Relaxed structures from a DFT study of Zr(MeCp) adsorbed on Si-terminated ZrSi2(021) (axes c < a < b)

They can include metastable forms and reference structures, such as a clean host or a free molecule. Learned potentials proposed many of the starting structures, and made any amorphous part.

A slab (C6H7Si36Zr19), relaxed in rev-vdW-DF2 with the first 30 atoms held:
68
Lattice="9.9472 0 0 -3.7619 9.2084 0 0 0 27.5" pbc="T T F"
Si 2.498 0.55 6
Si 4.559 3.619 6
Si 6.621 6.689 6
Si 7.399 1.712 6.352
Si -0.487 4.781 6.352
Si 1.575 7.851 6.352
Zr 9.669 0.187 7.045
Zr 1.783 3.256 7.045
Zr 3.845 6.326 7.045
Zr 4.782 1.242 7.301
Zr 6.844 4.311 7.301
Zr -1.041 7.381 7.301
Si -0.833 2.787 7.993
Si 1.229 5.856 7.993
Si 3.291 8.926 7.993
Si 2.007 0.879 8.345
Si 4.068 3.949 8.345
Si 6.13 7.018 8.345
Si 5.917 2.707 9.291
Si -1.969 5.777 9.291
Si 0.093 8.846 9.291
Si 8.756 0.8 9.642
Si 0.871 3.869 9.642
Si 2.932 6.939 9.642
Zr 3.141 2.345 10.335
Zr 5.202 5.414 10.335
Zr -2.683 8.484 10.335
Zr 6.14 0.33 10.591
Zr 8.202 3.4 10.591
Zr 0.316 6.469 10.591
Si 0.51 1.885 11.28
Si 2.581 4.948 11.263
Si 4.643 8.018 11.263
Si 5.383 3.059 11.675
Si -2.496 6.138 11.676
Si -0.413 9.186 11.673
Si 7.215 1.872 12.593
Si -0.703 4.89 12.592
Si 1.431 7.948 12.59
Si 4.295 6.024 12.949
Si 2.251 2.892 12.991
Si -3.526 9.101 12.991
Zr 4.57 1.357 13.673
Zr 6.578 4.49 13.678
Zr -1.228 7.533 13.673
Zr 1.589 5.493 13.771
Zr 3.763 8.731 13.769
Zr -0.391 2.49 13.852
Si 3.885 3.955 14.544
Si 6.056 7.188 14.543
Si 1.83 0.999 14.568
Si 7.022 1.984 14.942
Si -0.881 5.026 14.939
Si 1.341 8.008 14.967
Zr 3.871 6.309 15.767
H 6.312 4.142 17.554
H 7.094 5.739 17.609
H 1.606 5.926 17.922
C 2.678 6.113 17.935
C 3.31 7.392 17.941
H 2.808 8.357 17.934
H 3.549 4.047 17.961
C 3.7 5.125 17.956
C 4.967 5.78 17.974
C 4.715 7.183 17.963
H 5.477 7.96 17.963
C 6.308 5.118 18.062
H 6.582 4.945 19.117

A slab (C6H7Si36Zr19), relaxed in rev-vdW-DF2 with the first 30 atoms held:
68
Lattice="9.9472 0 0 -3.7619 9.2084 0 0 0 27.5" pbc="T T F"
Si 2.498 0.55 6
Si 4.559 3.619 6
Si 6.621 6.689 6
Si 7.399 1.712 6.352
Si -0.487 4.781 6.352
Si 1.575 7.851 6.352
Zr 9.669 0.187 7.045
Zr 1.783 3.256 7.045
Zr 3.845 6.326 7.045
Zr 4.782 1.242 7.301
Zr 6.844 4.311 7.301
Zr -1.041 7.381 7.301
Si -0.833 2.787 7.993
Si 1.229 5.856 7.993
Si 3.291 8.926 7.993
Si 2.007 0.879 8.345
Si 4.068 3.949 8.345
Si 6.13 7.018 8.345
Si 5.917 2.707 9.291
Si -1.969 5.777 9.291
Si 0.093 8.846 9.291
Si 8.756 0.8 9.642
Si 0.871 3.869 9.642
Si 2.932 6.939 9.642
Zr 3.141 2.345 10.335
Zr 5.202 5.414 10.335
Zr -2.683 8.484 10.335
Zr 6.14 0.33 10.591
Zr 8.202 3.4 10.591
Zr 0.316 6.469 10.591
Si 0.519 1.879 11.264
Si 2.581 4.947 11.263
Si 4.633 8.024 11.28
Si 5.389 3.068 11.675
Si -2.475 6.116 11.673
Si -0.441 9.198 11.675
Si 7.181 1.821 12.593
Si -0.631 4.878 12.589
Si 1.392 8.01 12.593
Si 2.232 2.954 12.948
Si 4.359 6.033 12.991
Si -3.573 9.032 12.991
Zr 4.516 1.42 13.678
Zr 6.656 4.465 13.673
Zr -1.255 7.496 13.673
Zr -0.474 2.424 13.773
Zr 1.701 5.66 13.77
Zr 3.732 8.629 13.852
Si 1.822 0.884 14.546
Si 3.994 4.116 14.538
Si 5.953 7.138 14.568
Si 7 1.957 14.942
Si 1.196 8.125 14.942
Si -0.723 4.94 14.965
Zr 1.815 3.236 15.768
H 4.244 5.5 17.564
H 2.733 6.434 17.593
H 2.006 0.987 17.948
C 1.923 2.071 17.949
H -0.294 2.409 17.95
H 4.066 2.743 17.936
C 3.007 2.997 17.942
C 0.714 2.818 17.953
C 1.061 4.202 17.959
C 2.478 4.322 17.964
H 0.362 5.037 17.977
C 3.266 5.593 18.059
H 3.446 5.85 19.116

A slab (C6H7Si36Zr19), relaxed in rev-vdW-DF2 with the first 30 atoms held:
68
Lattice="9.9472 0 0 -3.7619 9.2084 0 0 0 27.5" pbc="T T F"
Si 2.498 0.55 6
Si 4.559 3.619 6
Si 6.621 6.689 6
Si 7.399 1.712 6.352
Si -0.487 4.781 6.352
Si 1.575 7.851 6.352
Zr 9.669 0.187 7.045
Zr 1.783 3.256 7.045
Zr 3.845 6.326 7.045
Zr 4.782 1.242 7.301
Zr 6.844 4.311 7.301
Zr -1.041 7.381 7.301
Si -0.833 2.787 7.993
Si 1.229 5.856 7.993
Si 3.291 8.926 7.993
Si 2.007 0.879 8.345
Si 4.068 3.949 8.345
Si 6.13 7.018 8.345
Si 5.917 2.707 9.291
Si -1.969 5.777 9.291
Si 0.093 8.846 9.291
Si 8.756 0.8 9.642
Si 0.871 3.869 9.642
Si 2.932 6.939 9.642
Zr 3.141 2.345 10.335
Zr 5.202 5.414 10.335
Zr -2.683 8.484 10.335
Zr 6.14 0.33 10.591
Zr 8.202 3.4 10.591
Zr 0.316 6.469 10.591
Si 0.51 1.885 11.28
Si 2.581 4.948 11.265
Si 4.643 8.017 11.262
Si 5.383 3.059 11.675
Si -2.496 6.137 11.675
Si -0.412 9.186 11.673
Si 7.216 1.871 12.593
Si -0.703 4.89 12.593
Si 1.432 7.947 12.59
Si 4.294 6.024 12.947
Si 2.251 2.893 12.991
Si -3.525 9.104 12.989
Zr 4.57 1.357 13.673
Zr 6.578 4.489 13.678
Zr -1.228 7.535 13.672
Zr 1.589 5.494 13.774
Zr 3.764 8.729 13.77
Zr -0.391 2.491 13.851
Si 3.884 3.953 14.547
Si 6.058 7.186 14.534
Si 1.83 1 14.568
Si 7.02 1.986 14.941
Si -0.884 5.027 14.942
Si 1.339 8.01 14.965
Zr 3.886 6.305 15.768
H 6.334 8.582 17.535
H 8.581 0.301 17.578
H 4.124 4.059 17.947
C 4.034 5.143 17.948
H 6.173 5.827 17.905
C 5.113 6.074 17.925
H 1.815 5.469 17.981
C 2.821 5.883 17.969
C 3.161 7.269 17.969
C 4.577 7.396 17.955
H 2.458 8.1 17.995
C 5.36 8.671 18.04
H 5.55 8.931 19.095

A slab (C6H7Si36Zr19), relaxed in rev-vdW-DF2 with the first 30 atoms held:
68
Lattice="9.9472 0 0 -3.7619 9.2084 0 0 0 27.5" pbc="T T F"
Si 2.498 0.55 6
Si 4.559 3.619 6
Si 6.621 6.689 6
Si 7.399 1.712 6.352
Si -0.487 4.781 6.352
Si 1.575 7.851 6.352
Zr 9.669 0.187 7.045
Zr 1.783 3.256 7.045
Zr 3.845 6.326 7.045
Zr 4.782 1.242 7.301
Zr 6.844 4.311 7.301
Zr -1.041 7.381 7.301
Si -0.833 2.787 7.993
Si 1.229 5.856 7.993
Si 3.291 8.926 7.993
Si 2.007 0.879 8.345
Si 4.068 3.949 8.345
Si 6.13 7.018 8.345
Si 5.917 2.707 9.291
Si -1.969 5.777 9.291
Si 0.093 8.846 9.291
Si 8.756 0.8 9.642
Si 0.871 3.869 9.642
Si 2.932 6.939 9.642
Zr 3.141 2.345 10.335
Zr 5.202 5.414 10.335
Zr -2.683 8.484 10.335
Zr 6.14 0.33 10.591
Zr 8.202 3.4 10.591
Zr 0.316 6.469 10.591
Si 0.519 1.878 11.262
Si 2.572 4.955 11.28
Si 4.643 8.017 11.265
Si 5.411 3.047 11.673
Si -2.502 6.128 11.676
Si -0.435 9.207 11.675
Si 7.255 1.809 12.589
Si -0.669 4.941 12.593
Si 1.358 7.96 12.593
Si -3.591 9.093 12.948
Si 2.298 2.965 12.99
Si 4.313 5.963 12.991
Zr 4.595 1.396 13.672
Zr 6.632 4.427 13.673
Zr -1.307 7.559 13.678
Zr -0.36 2.591 13.77
Zr 3.65 8.563 13.773
Zr 1.671 5.56 13.851
Si 1.933 1.045 14.532
Si 5.945 7.024 14.549
Si 3.891 4.069 14.568
Si -0.864 5.055 14.942
Si 1.177 8.097 14.942
Si 7.163 1.871 14.965
Zr 9.705 0.173 15.768
H 1.015 3.284 17.543
H 2.424 2.201 17.555
C 0.543 1.215 17.948
C 9.068 1.239 17.945
H -1.798 8.694 17.936
C -2.827 9.053 17.943
H 8.457 2.14 17.952
C 1.453 2.402 18.032
H 5.925 7.153 17.98
C 5.95 8.24 17.967
H 3.778 8.798 17.971
C 4.822 9.104 17.962
H 1.643 2.661 19.087
